Relaxed structures from a DFT study of an O vacancy near the interface of amorphous HfO2 on monolayer WS2

They can include metastable forms and reference structures, such as a clean host or a free molecule. Learned potentials proposed many of the starting structures, and made any amorphous part.

A periodic cell (H8Hf46O95S32W16, charge +2), relaxed in r2SCAN+rVV10:
197
Lattice="12.6808 0 0 0 10.9819 0 0 0 19.6542" pbc="T T T"
S 1.341 1.538 1.512
S 4.502 1.543 1.518
S 7.675 1.536 1.503
S 10.857 1.547 1.534
S 2.923 4.279 1.54
S 6.09 4.272 1.511
S 9.28 4.258 1.522
S 12.443 4.267 1.521
S 1.35 7.019 1.506
S 4.493 7.043 1.531
S 7.675 7.019 1.488
S 10.859 7.003 1.482
S 2.936 9.784 1.507
S 6.088 9.788 1.524
S 9.273 9.799 1.497
S 12.457 9.777 1.475
W 10.87 8.848 3.027
W 7.678 8.853 3.05
W 2.92 0.626 3.081
W 6.093 0.626 3.081
W 9.26 0.628 3.074
W 12.439 0.605 3.069
W 1.34 3.361 3.097
W 4.514 3.366 3.089
W 7.679 3.365 3.071
W 10.86 3.369 3.103
W 2.929 6.113 3.092
W 6.095 6.114 3.066
W 9.262 6.107 3.054
W 12.445 6.107 3.07
W 1.349 8.854 3.058
W 4.513 8.867 3.086
S 1.314 1.518 4.626
S 4.51 1.533 4.649
S 7.673 1.54 4.645
S 6.104 4.294 4.635
S 9.256 4.292 4.644
S 1.344 7.032 4.64
S 4.525 7.033 4.642
S 7.683 7.032 4.618
S 10.839 7.029 4.598
S 9.278 9.741 4.577
S 12.442 9.742 4.602
S 2.92 9.777 4.644
S 6.112 9.771 4.644
S 10.843 1.516 4.664
S 2.938 4.282 4.664
S 12.443 4.294 4.66
H 8.931 10.081 6.744
H 11.329 7.231 6.935
O 2.45 1.876 7.117
H 8.984 3.274 7.176
H 6.356 5.272 7.355
O 12.164 7.333 7.415
O 11.931 10.59 7.391
O 9.14 10.717 7.438
O 6.657 6.178 7.533
O 3.601 6.565 7.506
Hf 10.729 1.126 7.633
O 5.336 3.735 7.746
O 1.634 4.582 7.684
O 12.173 2.4 7.76
O 4.322 9.567 7.768
Hf 3.11 0.322 8.011
O 8.966 2.705 7.967
O 1.898 9.587 7.983
Hf 3.664 4.724 8.209
O 5.066 0.931 8.283
O 11.04 4.848 8.383
Hf 12.61 9.123 8.439
Hf 1.261 2.723 8.508
O 7.541 8.875 8.493
Hf 0.117 5.666 8.61
Hf 6.542 2.482 8.697
Hf 3.251 8.052 8.683
Hf 5.902 10.028 8.888
Hf 7.202 6.925 9.221
O 1.311 7.364 9.152
O 7.355 0.535 9.344
O 9.117 6.338 9.406
O 10.671 8.764 9.436
O 10.405 0.632 9.518
O 1.808 0.923 9.51
O 7.448 4.294 9.542
Hf 9.045 9.972 9.456
O 3.108 3.237 9.572
Hf 9.585 4.318 9.614
O 5.313 7.953 9.573
O 0.679 4.117 10.053
O 3.603 5.661 10.058
O 12.123 6.438 10.436
O 0.44 9.646 10.366
O 5.849 2.486 10.537
O 11.055 3.112 10.655
O 3.142 8.365 10.846
O 5.402 10.521 10.768
O 8.405 8.452 10.88
Hf 10.165 7.275 10.967
O 8.422 2.559 11.051
O 6.54 6.131 11.065
Hf 0.831 7.816 11.208
Hf 0.993 0.464 11.308
Hf 4.662 6.837 11.318
Hf 10.138 1.514 11.37
Hf 2.802 4.037 11.388
O 10.19 5.263 11.412
O 8.719 10.859 11.366
Hf 6.879 0.962 11.485
Hf 6.82 4.094 11.563
Hf 12.126 4.621 11.686
O 1.453 5.548 11.953
O 1.715 2.29 12.072
O 11.61 8.193 12.128
O 11.922 0.708 12.225
O 4.805 4.36 12.18
Hf 4.109 9.929 12.238
O 2.12 10.349 12.422
O 5.451 8.431 12.509
Hf 8.208 9.223 12.8
O 4.621 0.666 12.983
O 9.255 7.341 13.031
O 1.486 7.951 13.042
O 6.791 2.408 13.083
O 8.168 4.63 13.063
O 3.706 6.588 13.129
O 7.038 10.782 13.228
O 9.742 1.653 13.357
O 12.276 3.563 13.412
O 2.744 4.042 13.631
O 12.175 6.134 13.646
O 9.912 9.784 13.552
Hf 1.777 6.1 13.996
Hf 11.034 7.911 14.102
Hf 11.109 0.329 14.201
Hf 1.31 2.605 14.161
O 6.02 5.873 14.157
Hf 8.509 3.007 14.329
Hf 4.611 4.424 14.417
Hf 8.049 6.247 14.441
Hf 5.029 7.635 14.373
Hf 1.593 9.475 14.401
Hf 5.893 0.904 14.516
O 7.179 8.271 14.482
O 3.66 9.224 14.515
O 12.242 9.573 14.541
O 1.704 0.567 14.644
O 4.73 2.488 15.136
Hf 11.559 4.778 15.186
O 9.983 6.149 15.178
O 0.947 4.588 15.334
O 12.426 1.754 15.371
O 3.482 5.837 15.443
O 1.485 7.573 15.38
O 10.179 3.261 15.483
O 7.5 1.77 15.585
O 7.805 4.511 15.56
O 5.686 10.316 15.742
O 10.147 0.532 15.87
O 9.923 8.703 15.928
O 2.248 2.615 16.122
O 12.012 6.651 16.308
O 5.183 7.804 16.363
O 7.821 6.907 16.528
O 5.281 4.486 16.602
Hf 7.081 8.869 16.641
O 1.695 9.702 16.566
Hf 1.273 0.754 16.722
Hf 3.921 9.564 16.824
Hf 11.205 2.105 17.068
Hf 4.232 2.506 17.129
Hf 10.197 7.107 17.147
O 11.812 4.14 17.172
Hf 0.846 7.764 17.246
O 8.066 10.5 17.213
O 3.343 0.55 17.298
Hf 1.216 4.013 17.312
O 12.084 0.112 17.409
Hf 7.201 5.051 17.382
Hf 3.803 6.027 17.444
Hf 10.257 10.178 17.428
Hf 7.735 1.536 17.567
O 1.618 5.966 17.83
O 3.062 7.962 17.783
O 5.785 1.605 17.947
O 0.517 2.238 18.014
O 11.633 8.447 17.975
O 3.229 4.042 18.058
O 9.756 1.25 18.237
O 7.862 3.418 18.174
O 9.175 5.656 18.249
O 5.609 9.394 18.17
O 8.975 8.491 18.297
O 5.647 6.09 18.517
H 5.816 10.217 18.636
H 9.554 4.884 18.687
H 5.799 6.836 19.112
H 8.845 8.273 19.227

A periodic cell (H8Hf46O95S32W16), relaxed in r2SCAN+rVV10:
197
Lattice="12.6808 0 0 0 10.9819 0 0 0 19.6542" pbc="T T T"
S 1.427 1.466 1.535
S 4.57 1.473 1.533
S 7.735 1.466 1.492
S 10.946 1.466 1.516
S 6.153 4.207 1.515
S 9.351 4.187 1.502
S 12.533 4.193 1.513
S 7.738 6.947 1.485
S 10.938 6.934 1.465
S 1.432 6.951 1.508
S 4.566 6.969 1.546
S 3.016 9.716 1.517
S 6.159 9.716 1.526
S 9.35 9.719 1.485
S 12.544 9.711 1.478
S 2.999 4.208 1.554
W 9.332 0.555 3.047
W 9.339 6.038 3.035
W 7.755 8.78 3.047
W 10.95 8.774 3.017
W 12.521 0.535 3.083
W 3.001 0.55 3.104
W 6.165 0.557 3.086
W 1.418 3.29 3.111
W 4.588 3.296 3.105
W 7.753 3.295 3.06
W 10.935 3.296 3.079
W 2.998 6.043 3.103
W 6.17 6.042 3.076
W 12.519 6.037 3.058
W 1.429 8.782 3.066
W 4.587 8.795 3.094
S 10.898 1.447 4.625
S 7.759 1.471 4.631
S 6.188 4.218 4.644
S 9.338 4.222 4.623
S 12.505 4.228 4.647
S 1.405 6.961 4.648
S 7.771 6.96 4.614
S 10.914 6.955 4.585
S 6.19 9.7 4.649
S 9.362 9.674 4.564
S 12.518 9.665 4.604
S 1.403 1.448 4.668
S 4.588 1.465 4.67
S 3.009 4.219 4.677
S 4.597 6.959 4.657
S 2.999 9.693 4.655
H 8.921 10.08 6.7
H 9.001 3.448 7.187
O 11.774 10.647 7.232
O 11.99 2.503 7.25
H 10.987 7.224 7.303
O 2.667 2.503 7.437
H 6.248 5.479 7.417
O 11.932 7.37 7.439
O 1.651 9.18 7.425
O 9.04 10.771 7.36
Hf 10.602 1.165 7.544
O 6.745 6.31 7.521
O 1.487 4.821 7.67
O 3.622 6.554 7.724
O 8.881 2.809 7.911
O 5.349 3.931 7.864
O 5.341 1.188 8.15
Hf 0.879 2.918 8.291
Hf 3.537 4.65 8.305
Hf 12.571 9.211 8.26
O 11.017 4.874 8.447
O 3.923 10.131 8.351
Hf 3.035 8.252 8.539
O 7.509 8.954 8.496
Hf 6.698 2.68 8.649
Hf 0.057 5.826 8.687
Hf 3.387 1.179 8.798
Hf 5.893 10.202 8.846
O 1.216 7.463 9.206
O 7.472 0.616 9.312
O 1.237 1.192 9.251
Hf 7.165 7.005 9.274
O 10.415 0.707 9.448
O 10.628 8.784 9.435
Hf 9.039 10.012 9.432
O 9.11 6.417 9.457
O 5.28 8.105 9.51
O 7.471 4.467 9.593
Hf 9.585 4.377 9.723
O 3.299 3.006 9.81
O 0.633 4.176 9.946
O 3.59 5.478 10.23
O 0.399 9.807 10.17
O 5.979 2.557 10.494
O 11.134 3.142 10.643
O 12.163 6.52 10.589
O 2.981 8.392 10.691
O 5.548 10.728 10.713
O 8.366 8.504 10.879
O 8.546 2.653 10.981
Hf 10.17 7.325 10.987
Hf 1.063 0.578 11.136
O 6.37 6.205 11.09
Hf 4.505 7.053 11.2
Hf 0.778 8.096 11.19
Hf 7.068 1.049 11.399
Hf 10.269 1.531 11.356
O 10.219 5.301 11.445
O 8.844 10.893 11.352
Hf 2.961 3.95 11.578
Hf 6.784 4.168 11.587
Hf 12.189 4.63 11.713
Hf 3.865 10.255 11.841
O 1.659 2.32 12.125
O 1.459 5.301 12.074
O 11.575 8.35 12.153
O 11.963 0.718 12.255
O 4.884 4.142 12.385
O 5.115 8.634 12.44
O 1.88 10.2 12.407
Hf 8.21 9.276 12.783
O 6.841 2.382 13.034
O 9.244 7.373 13.014
O 1.484 7.852 13.016
O 4.359 0.625 13.113
O 8.14 4.661 13.055
O 3.721 6.512 13.078
O 6.98 10.807 13.103
O 9.738 1.677 13.326
O 12.205 3.549 13.449
O 9.872 9.821 13.598
O 12.124 6.144 13.663
O 2.781 3.957 13.757
Hf 1.765 6.056 14.002
Hf 11.007 7.928 14.103
Hf 11.114 0.345 14.187
Hf 1.265 2.571 14.177
O 5.978 5.953 14.214
Hf 8.483 2.997 14.317
Hf 4.963 7.738 14.273
Hf 5.827 0.872 14.42
Hf 8.004 6.275 14.416
O 7.131 8.304 14.381
Hf 1.541 9.431 14.38
Hf 4.631 4.445 14.505
O 12.192 9.571 14.596
O 1.655 0.516 14.669
O 3.497 9.087 14.814
O 4.771 2.479 15.186
Hf 11.513 4.763 15.197
O 9.938 6.147 15.167
O 0.901 4.55 15.342
O 12.39 1.73 15.397
O 1.303 7.526 15.373
O 7.466 1.752 15.542
O 10.124 3.251 15.508
O 7.739 4.514 15.529
O 3.406 5.842 15.468
O 5.661 10.303 15.666
O 10.117 0.532 15.865
O 9.883 8.69 15.914
O 2.214 2.561 16.137
O 5.186 7.801 16.322
O 11.939 6.543 16.417
O 7.797 6.926 16.491
O 5.24 4.503 16.631
Hf 7.014 8.88 16.578
O 1.597 9.652 16.645
Hf 1.225 0.697 16.737
Hf 3.846 9.486 16.831
Hf 11.166 2.075 17.084
Hf 4.186 2.419 17.131
Hf 10.128 7.094 17.14
O 11.783 4.077 17.187
O 8.02 10.493 17.196
O 3.295 0.505 17.317
Hf 1.183 3.963 17.314
Hf 0.782 7.716 17.253
Hf 7.152 5.064 17.354
Hf 3.757 5.977 17.45
Hf 10.204 10.162 17.404
O 12.018 0.103 17.45
Hf 7.697 1.53 17.515
O 3.023 7.899 17.804
O 1.585 5.909 17.853
O 5.76 1.551 17.961
O 0.499 2.195 18.044
O 11.573 8.44 17.963
O 7.782 3.42 18.146
O 3.205 3.981 18.062
O 5.595 9.393 18.142
O 9.689 1.253 18.242
O 9.115 5.647 18.254
O 8.931 8.486 18.299
O 5.622 6.118 18.518
H 5.795 10.248 18.553
H 9.487 4.853 18.656
H 5.775 6.945 18.993
H 8.807 8.283 19.232

A periodic cell (H8Hf46O95S32W16), relaxed in r2SCAN+rVV10:
197
Lattice="12.6808 0 0 0 10.9819 0 0 0 19.6542" pbc="T T T"
S 2.889 9.838 1.421
S 1.264 1.567 1.503
S 4.436 1.561 1.496
S 7.608 1.561 1.506
S 10.794 1.571 1.547
S 2.87 4.308 1.524
S 6.025 4.301 1.506
S 9.213 4.275 1.527
S 12.384 4.286 1.506
S 7.616 7.049 1.476
S 10.786 7.019 1.476
S 1.266 7.061 1.481
S 4.43 7.079 1.512
S 6.007 9.82 1.522
S 9.214 9.834 1.464
S 12.402 9.784 1.474
W 1.357 8.9 3.022
W 7.634 8.889 3.027
W 10.778 8.866 3.01
W 2.856 0.63 3.055
W 9.189 0.636 3.073
W 12.38 0.617 3.068
W 6.012 0.659 3.085
W 1.288 3.393 3.085
W 4.459 3.383 3.072
W 7.6 3.392 3.073
W 10.809 3.404 3.107
W 6.035 6.149 3.053
W 9.191 6.129 3.051
W 12.369 6.123 3.053
W 2.846 6.154 3.063
W 4.391 8.926 3.073
S 1.257 1.549 4.617
S 7.61 1.566 4.648
S 2.886 4.324 4.644
S 6.032 4.331 4.632
S 9.187 4.314 4.646
S 1.278 7.068 4.624
S 4.449 7.066 4.616
S 7.618 7.072 4.604
S 10.777 7.051 4.588
S 12.393 9.735 4.574
S 6.031 9.795 4.633
S 9.213 9.758 4.582
S 4.422 1.503 4.681
S 10.781 1.53 4.657
S 12.399 4.328 4.659
S 2.919 9.88 4.715
H 9.004 10.129 6.689
H 11.445 7.397 6.926
Hf 3.517 0.123 7.079
H 8.998 3.292 7.131
O 2.533 1.763 7.287
H 6.336 5.341 7.298
O 12.26 7.434 7.447
O 12.011 10.616 7.384
O 9.208 10.732 7.417
O 12.18 2.501 7.532
O 6.697 6.208 7.535
Hf 10.815 1.145 7.584
O 3.68 6.496 7.579
O 4.545 9.363 7.604
O 5.344 3.701 7.748
O 1.659 4.576 7.697
O 5.303 0.82 7.86
O 8.956 2.743 7.935
O 2.107 9.679 7.925
Hf 3.645 4.638 8.247
O 11.083 4.884 8.37
Hf 0.144 9.224 8.446
Hf 1.221 2.612 8.499
O 7.601 8.872 8.483
Hf 6.641 2.498 8.609
Hf 0.177 5.684 8.578
Hf 3.359 8.046 8.665
Hf 5.986 10.044 8.794
O 1.4 7.388 9.116
Hf 7.23 6.925 9.232
O 7.406 0.551 9.315
O 9.155 6.366 9.382
O 10.738 8.802 9.449
Hf 9.126 9.984 9.418
O 10.419 0.685 9.483
O 7.485 4.321 9.52
O 0.948 1.018 9.592
O 3.066 3.139 9.612
Hf 9.627 4.355 9.583
O 5.352 7.943 9.62
O 0.715 4.143 10.062
O 3.628 5.573 10.104
O 5.893 2.475 10.44
O 12.181 6.451 10.415
O 0.52 9.569 10.416
O 11.067 3.138 10.639
O 5.388 10.601 10.643
O 3.166 8.277 10.837
Hf 10.225 7.312 10.931
O 8.441 8.459 10.861
O 8.438 2.558 11.028
O 6.568 6.122 11.084
Hf 0.92 7.766 11.204
Hf 10.164 1.528 11.345
Hf 4.673 6.776 11.347
O 8.771 10.861 11.339
Hf 0.923 0.451 11.399
Hf 6.941 0.97 11.414
Hf 2.778 3.993 11.388
O 10.225 5.296 11.386
Hf 6.829 4.075 11.532
Hf 12.148 4.63 11.667
O 1.467 5.54 11.978
O 1.732 2.247 12.132
O 11.651 8.169 12.142
Hf 4.133 9.936 12.063
O 4.827 4.341 12.186
O 11.864 0.68 12.272
O 2.182 10.277 12.426
O 5.411 8.453 12.51
Hf 8.223 9.214 12.774
O 4.566 0.589 13.011
O 6.791 2.378 13.032
O 8.166 4.614 13.039
O 9.271 7.336 13.013
O 1.524 7.919 13.063
O 7.022 10.765 13.143
O 3.736 6.561 13.17
O 9.728 1.647 13.344
O 12.284 3.565 13.402
O 2.746 4.032 13.643
O 9.903 9.775 13.556
O 12.193 6.133 13.694
Hf 1.776 6.081 14.026
Hf 11.042 7.905 14.083
Hf 11.082 0.319 14.229
Hf 1.308 2.595 14.177
O 6.025 5.889 14.169
Hf 8.502 2.989 14.313
Hf 4.612 4.437 14.42
Hf 8.06 6.239 14.418
Hf 5.046 7.665 14.392
Hf 1.606 9.452 14.403
Hf 5.883 0.864 14.47
O 7.196 8.261 14.455
O 12.242 9.574 14.531
O 1.688 0.54 14.639
O 3.61 9.128 14.726
O 4.745 2.476 15.105
Hf 11.555 4.759 15.209
O 9.996 6.15 15.167
O 12.41 1.732 15.369
O 0.942 4.555 15.353
O 1.389 7.542 15.401
O 10.167 3.248 15.476
O 7.805 4.501 15.535
O 3.454 5.815 15.472
O 7.494 1.743 15.55
O 5.716 10.27 15.7
O 10.11 0.527 15.889
O 9.934 8.697 15.932
O 2.245 2.584 16.121
O 11.999 6.549 16.424
O 5.229 7.757 16.386
O 7.847 6.888 16.506
O 5.284 4.473 16.579
Hf 7.091 8.847 16.648
O 1.662 9.673 16.606
Hf 1.268 0.717 16.72
Hf 3.915 9.518 16.837
Hf 11.2 2.074 17.081
Hf 4.236 2.469 17.099
O 11.815 4.078 17.183
Hf 10.182 7.091 17.151
O 8.068 10.483 17.221
O 3.349 0.522 17.262
Hf 1.22 3.976 17.328
Hf 0.834 7.725 17.281
O 12.065 0.094 17.402
Hf 7.203 5.036 17.364
Hf 7.737 1.515 17.538
Hf 3.806 5.987 17.464
Hf 10.246 10.156 17.45
O 3.056 7.917 17.774
O 5.792 1.583 17.91
O 1.632 5.92 17.856
O 0.53 2.193 18.018
O 3.243 3.994 18.047
O 11.613 8.443 17.976
O 7.861 3.399 18.137
O 9.747 1.238 18.248
O 9.164 5.634 18.243
O 5.63 9.36 18.157
O 8.949 8.467 18.298
O 5.657 6.034 18.52
H 9.528 4.889 18.736
H 5.822 10.13 18.71
H 5.797 6.695 19.211
H 8.803 8.258 19.228

A periodic cell (H8Hf46O95S32W16, charge +2), relaxed in HSE06+D3(BJ):
197
Lattice="12.6808 0 0 0 10.9819 0 0 0 19.6542" pbc="T T T"
S 1.296 1.462 1.523
S 4.463 1.467 1.525
S 7.639 1.462 1.522
S 2.881 4.202 1.542
S 6.052 4.2 1.522
S 9.241 4.191 1.538
S 12.399 4.196 1.533
S 1.306 6.946 1.515
S 7.639 6.95 1.508
S 10.818 6.935 1.507
S 4.456 6.967 1.537
S 2.893 9.709 1.514
S 6.052 9.71 1.534
S 9.23 9.723 1.531
S 12.409 9.705 1.496
S 10.815 1.473 1.554
W 10.829 8.776 3.042
W 12.4 0.534 3.074
W 2.88 0.551 3.074
W 6.053 0.551 3.078
W 9.219 0.556 3.084
W 1.3 3.286 3.09
W 4.472 3.292 3.081
W 7.639 3.293 3.071
W 10.819 3.298 3.103
W 2.887 6.038 3.08
W 6.055 6.04 3.065
W 9.222 6.036 3.062
W 12.405 6.034 3.07
W 1.307 8.781 3.054
W 4.472 8.793 3.078
W 7.634 8.779 3.06
S 1.282 1.446 4.613
S 10.808 1.449 4.649
S 4.468 1.46 4.627
S 7.628 1.469 4.632
S 2.896 4.21 4.637
S 6.059 4.218 4.618
S 9.216 4.217 4.632
S 12.408 4.22 4.643
S 1.309 6.957 4.619
S 4.479 6.958 4.62
S 7.638 6.956 4.611
S 10.804 6.953 4.596
S 2.88 9.7 4.62
S 6.062 9.698 4.629
S 9.233 9.669 4.58
S 12.408 9.671 4.595
H 8.96 10.093 6.727
H 11.367 7.263 6.888
O 2.441 1.905 7.115
H 8.997 3.287 7.149
H 6.354 5.295 7.383
O 12.181 7.37 7.393
O 11.925 10.605 7.375
O 9.144 10.723 7.428
O 6.702 6.183 7.54
Hf 10.726 1.139 7.619
O 3.61 6.577 7.557
O 12.164 2.412 7.729
O 1.641 4.608 7.688
O 5.338 3.772 7.781
O 4.319 9.617 7.767
O 8.984 2.726 7.938
Hf 3.107 0.368 8.013
O 1.898 9.631 7.968
O 5.069 0.963 8.286
Hf 3.66 4.735 8.252
O 11.037 4.901 8.348
Hf 12.612 9.153 8.426
Hf 1.239 2.754 8.5
O 7.538 8.907 8.503
Hf 0.12 5.695 8.6
Hf 6.548 2.507 8.707
Hf 3.243 8.106 8.662
Hf 5.902 10.069 8.888
O 1.311 7.402 9.139
Hf 7.212 6.96 9.218
O 7.358 0.554 9.344
O 9.115 6.357 9.41
O 10.681 8.777 9.429
Hf 9.055 9.985 9.448
O 10.402 0.646 9.506
O 1.787 0.953 9.502
O 3.075 3.25 9.593
O 7.486 4.269 9.557
Hf 9.612 4.346 9.588
O 5.318 7.986 9.553
O 0.607 4.132 9.998
O 3.642 5.621 10.12
O 12.153 6.458 10.439
O 0.449 9.671 10.359
O 5.866 2.497 10.548
O 11.031 3.125 10.649
O 3.153 8.383 10.811
O 5.401 10.542 10.769
O 8.426 8.461 10.879
O 6.518 6.124 11.033
Hf 10.185 7.287 10.955
O 8.415 2.538 11.085
Hf 0.841 7.854 11.195
Hf 1.013 0.486 11.308
Hf 4.67 6.904 11.288
Hf 10.143 1.519 11.366
Hf 2.893 4.03 11.441
O 10.218 5.284 11.389
O 8.73 10.86 11.36
Hf 6.899 0.975 11.489
Hf 6.849 4.093 11.577
Hf 12.149 4.622 11.669
O 1.473 5.484 11.96
O 1.746 2.295 12.083
O 11.628 8.202 12.116
O 11.939 0.729 12.208
O 4.855 4.272 12.247
Hf 4.131 9.967 12.261
O 2.141 10.35 12.405
O 5.444 8.443 12.516
Hf 8.232 9.23 12.798
O 4.642 0.688 13.004
O 9.275 7.354 13.027
O 1.526 7.94 13.019
O 6.829 2.398 13.104
O 8.194 4.635 13.073
O 3.733 6.56 13.089
O 7.042 10.773 13.215
O 9.771 1.662 13.355
O 12.305 3.581 13.406
O 9.929 9.795 13.548
O 2.778 4.038 13.66
O 12.209 6.157 13.671
Hf 1.795 6.093 13.982
Hf 11.048 7.928 14.082
Hf 11.136 0.34 14.189
Hf 1.329 2.611 14.162
O 6.05 5.876 14.158
Hf 8.545 3.015 14.337
Hf 4.647 4.42 14.432
Hf 5.029 7.612 14.363
Hf 1.611 9.467 14.389
Hf 5.935 0.917 14.519
Hf 8.078 6.258 14.453
O 7.196 8.27 14.474
O 3.677 9.22 14.504
O 12.268 9.585 14.497
O 1.714 0.559 14.635
O 4.77 2.486 15.158
Hf 11.592 4.788 15.196
O 10.023 6.176 15.178
O 0.978 4.579 15.333
O 12.45 1.755 15.361
O 3.527 5.881 15.42
O 1.465 7.571 15.362
O 10.212 3.272 15.477
O 7.538 1.775 15.593
O 7.839 4.526 15.566
O 5.702 10.323 15.736
O 10.183 0.532 15.861
O 10.01 8.7 15.921
O 2.272 2.602 16.118
O 12.052 6.576 16.392
O 5.197 7.819 16.35
O 7.843 6.929 16.536
O 1.726 9.695 16.548
O 5.304 4.503 16.597
Hf 7.073 8.881 16.623
Hf 1.303 0.746 16.71
Hf 3.936 9.557 16.817
Hf 11.242 2.093 17.061
Hf 4.258 2.484 17.138
O 11.852 4.101 17.169
Hf 10.248 7.114 17.159
Hf 0.885 7.742 17.246
O 8.093 10.484 17.202
O 3.362 0.544 17.3
Hf 1.246 3.997 17.31
O 12.114 0.115 17.4
Hf 7.234 5.057 17.387
Hf 3.831 6.015 17.437
Hf 10.297 10.177 17.411
Hf 7.766 1.528 17.573
O 1.676 5.946 17.828
O 3.081 7.954 17.77
O 5.816 1.594 17.95
O 0.56 2.22 18.009
O 3.261 4.026 18.045
O 11.699 8.449 17.966
O 9.782 1.242 18.224
O 7.873 3.413 18.167
O 9.207 5.651 18.239
O 5.619 9.41 18.16
O 9.076 8.507 18.317
O 5.67 6.078 18.518
H 5.816 10.238 18.61
H 9.58 4.886 18.683
H 5.817 6.772 19.166
H 8.979 8.354 19.258

A periodic cell (H8Hf46O95S32W16, charge +1, net moment 1 μB), relaxed in HSE06+D3(BJ):
197
Lattice="12.6808 0 0 0 10.9819 0 0 0 19.6542" pbc="T T T"
S 1.317 1.442 1.532
S 4.479 1.445 1.533
S 7.651 1.442 1.524
S 6.066 4.179 1.526
S 9.256 4.17 1.536
S 12.42 4.175 1.535
S 1.324 6.926 1.522
S 4.469 6.948 1.547
S 7.652 6.929 1.51
S 10.835 6.915 1.506
S 2.91 9.69 1.523
S 6.064 9.689 1.538
S 9.247 9.7 1.53
S 12.43 9.686 1.501
S 10.835 1.45 1.552
S 2.898 4.182 1.552
W 10.846 8.755 3.042
W 2.897 0.529 3.087
W 6.068 0.53 3.084
W 9.235 0.535 3.081
W 12.42 0.514 3.08
W 1.317 3.265 3.099
W 4.49 3.271 3.088
W 7.655 3.272 3.073
W 10.836 3.278 3.1
W 2.903 6.017 3.089
W 6.071 6.019 3.07
W 9.238 6.016 3.061
W 12.421 6.013 3.072
W 1.324 8.76 3.062
W 4.487 8.772 3.088
W 7.649 8.758 3.061
S 1.302 1.426 4.629
S 4.486 1.441 4.638
S 7.647 1.448 4.634
S 10.822 1.43 4.644
S 2.913 4.188 4.646
S 6.078 4.197 4.623
S 9.234 4.198 4.63
S 12.421 4.201 4.644
S 1.321 6.936 4.627
S 4.497 6.936 4.629
S 7.657 6.935 4.613
S 10.819 6.933 4.597
S 9.249 9.649 4.576
S 2.895 9.676 4.631
S 6.081 9.677 4.636
S 12.421 9.652 4.601
H 9.05 10.092 6.695
H 11.344 7.295 6.946
O 2.475 1.866 7.188
H 9.057 3.359 7.161
H 6.347 5.371 7.428
O 12.184 7.396 7.402
O 11.978 10.634 7.382
O 9.209 10.74 7.387
Hf 10.771 1.162 7.599
O 12.161 2.494 7.567
O 6.694 6.262 7.577
O 3.629 6.605 7.555
O 1.638 4.646 7.671
O 5.356 3.824 7.756
O 4.339 9.663 7.762
O 9.006 2.785 7.939
O 1.932 9.657 8.031
Hf 3.126 0.369 8.223
Hf 3.658 4.75 8.232
O 5.131 1.015 8.282
Hf 1.207 2.76 8.436
O 11.06 4.922 8.401
O 7.559 8.953 8.486
Hf 12.65 9.176 8.456
Hf 0.142 5.732 8.605
Hf 6.576 2.549 8.678
Hf 3.292 8.123 8.694
Hf 5.954 10.151 8.844
O 1.322 7.418 9.126
O 7.471 0.643 9.253
Hf 7.198 7.034 9.263
O 9.101 6.381 9.429
O 10.696 8.805 9.421
Hf 9.09 10.033 9.423
O 10.467 0.691 9.49
O 1.517 1.02 9.485
O 3.09 3.216 9.552
O 7.469 4.327 9.561
Hf 9.6 4.37 9.622
O 5.29 8.024 9.618
O 0.728 4.174 10.057
O 3.612 5.628 10.087
O 12.153 6.481 10.436
O 0.454 9.643 10.395
O 5.914 2.517 10.532
O 11.109 3.172 10.626
O 5.766 10.543 10.777
O 3.081 8.236 10.858
O 8.44 8.515 10.858
Hf 10.191 7.32 10.951
O 8.513 2.626 11.05
O 6.528 6.194 11.079
Hf 0.882 7.825 11.218
Hf 1.029 0.464 11.327
O 8.83 10.91 11.328
Hf 10.232 1.566 11.354
Hf 2.762 4.033 11.363
O 10.219 5.31 11.411
Hf 4.623 6.804 11.389
Hf 7.051 1.05 11.457
Hf 6.808 4.146 11.556
Hf 12.147 4.667 11.686
Hf 4.105 10.024 11.829
O 1.462 5.579 11.973
O 1.744 2.285 12.089
O 11.628 8.204 12.13
O 11.959 0.738 12.236
O 4.804 4.455 12.172
O 2.157 10.31 12.437
O 5.292 8.528 12.483
Hf 8.244 9.286 12.778
O 4.579 0.543 12.968
O 6.785 2.452 13.044
O 9.261 7.392 13.009
O 8.141 4.677 13.055
O 1.497 7.947 13.073
O 7.139 10.883 13.211
O 9.768 1.698 13.331
O 3.736 6.594 13.253
O 12.292 3.588 13.39
O 9.936 9.819 13.537
O 2.736 4.062 13.613
O 12.176 6.157 13.693
Hf 1.754 6.11 14.033
Hf 11.039 7.957 14.073
Hf 11.126 0.366 14.2
Hf 1.314 2.622 14.16
O 6.002 5.979 14.212
Hf 8.5 3.031 14.306
Hf 5.85 0.895 14.439
Hf 4.584 4.524 14.43
Hf 8.047 6.291 14.423
Hf 5.054 7.796 14.384
O 7.194 8.323 14.429
Hf 1.605 9.479 14.411
O 12.244 9.612 14.527
O 1.69 0.563 14.651
O 3.553 9.112 14.847
O 4.739 2.529 15.087
Hf 11.543 4.796 15.217
O 9.993 6.206 15.163
O 0.92 4.565 15.337
O 12.421 1.765 15.362
O 1.331 7.564 15.407
O 7.48 1.795 15.534
O 10.163 3.287 15.471
O 7.811 4.551 15.534
O 3.365 5.77 15.526
O 5.697 10.277 15.65
O 10.14 0.556 15.856
O 9.964 8.731 15.916
O 2.248 2.611 16.107
O 5.22 7.8 16.406
O 11.979 6.531 16.48
O 7.837 6.954 16.508
O 5.271 4.515 16.586
Hf 7.056 8.912 16.633
O 1.634 9.694 16.642
Hf 1.272 0.744 16.722
Hf 3.874 9.521 16.87
Hf 11.209 2.096 17.065
Hf 4.23 2.49 17.078
Hf 10.17 7.132 17.148
O 11.818 4.08 17.181
O 8.064 10.528 17.196
O 3.333 0.552 17.279
Hf 1.218 3.996 17.311
Hf 0.817 7.734 17.287
O 12.057 0.139 17.418
Hf 7.19 5.081 17.353
Hf 10.249 10.193 17.405
Hf 7.734 1.566 17.505
Hf 3.783 5.988 17.478
O 3.034 7.924 17.816
O 5.787 1.584 17.894
O 1.621 5.927 17.888
O 0.548 2.22 18.02
O 11.612 8.471 17.976
O 7.812 3.442 18.147
O 3.238 3.997 18.059
O 9.732 1.284 18.22
O 9.152 5.67 18.247
O 5.618 9.493 18.154
O 8.971 8.528 18.298
O 5.646 6.048 18.544
H 5.795 10.374 18.506
H 9.522 4.895 18.676
H 5.802 6.751 19.179
H 8.859 8.381 19.238
